Relaxed surfaces of MgRhSb (F-43m)

Miller indices refer to the conventional cell with roughly a = 6.2 Å. A slab's termination, or an adsorbate's site, needn't be the most stable one. Unless it was free, the lattice is the bulk crystal's, which may come from another functional.

A (111) slab (2 Mg, 2 Rh and 2 Sb atoms), relaxed in RPBE with the first 3 atoms held:
6
Lattice="4.4565 0 0 -2.2283 3.8594 0 0 0 19.7981" pbc="T T F"
Sb 0 2.573 6.03
Rh 2.228 1.286 6.83
Mg 0 0 7.739
Sb 2.228 1.286 9.549
Rh 0 0 10.399
Mg 0 2.573 11.258

A (111) slab with H added as an adsorbate (1 H, 6 Mg, 6 Rh and 6 Sb atoms), relaxed in RPBE with the first 9 atoms held:
19
Lattice="0 7.7189 0 -6.6848 3.8594 0 0 0 19.7981" pbc="T T F"
Sb -4.457 2.573 6.03
Sb 0 2.573 6.03
Sb -2.228 6.432 6.03
Rh -2.228 1.286 6.83
Rh -4.457 5.146 6.83
Rh 0 5.146 6.83
Mg 0 0 7.739
Mg -2.228 3.859 7.739
Mg -4.457 7.719 7.739
Sb 0 5.181 9.547
Sb -2.221 1.291 9.552
Sb -4.464 5.15 9.552
Rh -2.211 3.884 10.363
Rh -4.474 7.743 10.363
Rh 0 7.669 10.63
Mg 0 2.54 11.29
Mg -4.426 2.592 11.342
Mg -2.259 6.452 11.342
H 0 0.696 12.144

A (111) slab with H added as an adsorbate (1 H, 6 Mg, 6 Rh and 6 Sb atoms), relaxed in RPBE with the first 9 atoms held:
19
Lattice="0 7.7189 0 -6.6848 3.8594 0 0 0 19.7981" pbc="T T F"
Mg -4.457 2.573 5.991
Mg 0 2.573 5.991
Mg -2.228 6.432 5.991
Rh 0 0 6.83
Rh -2.228 3.859 6.83
Rh -4.457 7.719 6.83
Sb -2.228 1.286 7.739
Sb -4.457 5.146 7.739
Sb 0 5.146 7.739
Mg -6.642 3.884 9.524
Mg -2.272 3.884 9.524
Mg -4.457 7.669 9.524
Rh -2.228 1.286 10.457
Rh 0 5.146 10.457
Rh -4.457 5.146 10.731
Sb -0.052 2.603 11.3
Sb -2.178 6.461 11.3
Sb -4.456 10.234 11.3
H -4.462 5.149 12.316

A (111) slab with CO added as an adsorbate (1 C, 6 Mg, 1 O, 6 Rh and 6 Sb atoms), relaxed in RPBE with the first 9 atoms held:
20
Lattice="0 7.7189 0 -6.6848 3.8594 0 0 0 19.7981" pbc="T T F"
Sb -4.457 2.573 6.03
Sb 0 2.573 6.03
Sb -2.228 6.432 6.03
Rh -2.228 1.286 6.83
Rh -4.457 5.146 6.83
Rh 0 5.146 6.83
Mg 0 0 7.739
Mg -2.228 3.859 7.739
Mg -4.457 7.719 7.739
Sb -2.228 1.309 9.564
Sb -4.437 5.135 9.564
Sb -0.02 5.135 9.564
Rh 0 0 10.347
Rh -4.457 7.719 10.347
Rh -2.228 3.859 10.835
Mg -6.646 6.41 11.279
Mg -2.228 6.477 11.279
Mg -4.495 10.27 11.279
C -2.229 3.86 12.699
O -2.229 3.86 13.879

A (111) slab (6 Mg, 6 Rh and 6 Sb atoms), relaxed in RPBE with the first 9 atoms held:
18
Lattice="0 7.7189 0 -6.6848 3.8594 0 0 0 19.7981" pbc="T T F"
Sb -4.457 2.573 6.03
Sb 0 2.573 6.03
Sb -2.228 6.432 6.03
Rh -2.228 1.286 6.83
Rh -4.457 5.146 6.83
Rh 0 5.146 6.83
Mg 0 0 7.739
Mg -2.228 3.859 7.739
Mg -4.457 7.719 7.739
Sb -2.228 1.286 9.558
Sb -4.457 5.146 9.558
Sb 0 5.146 9.558
Rh 0 0 10.413
Rh -2.228 3.859 10.406
Rh -4.457 7.719 10.413
Mg -4.456 2.573 11.322
Mg 0 2.573 11.322
Mg -2.228 6.432 11.322
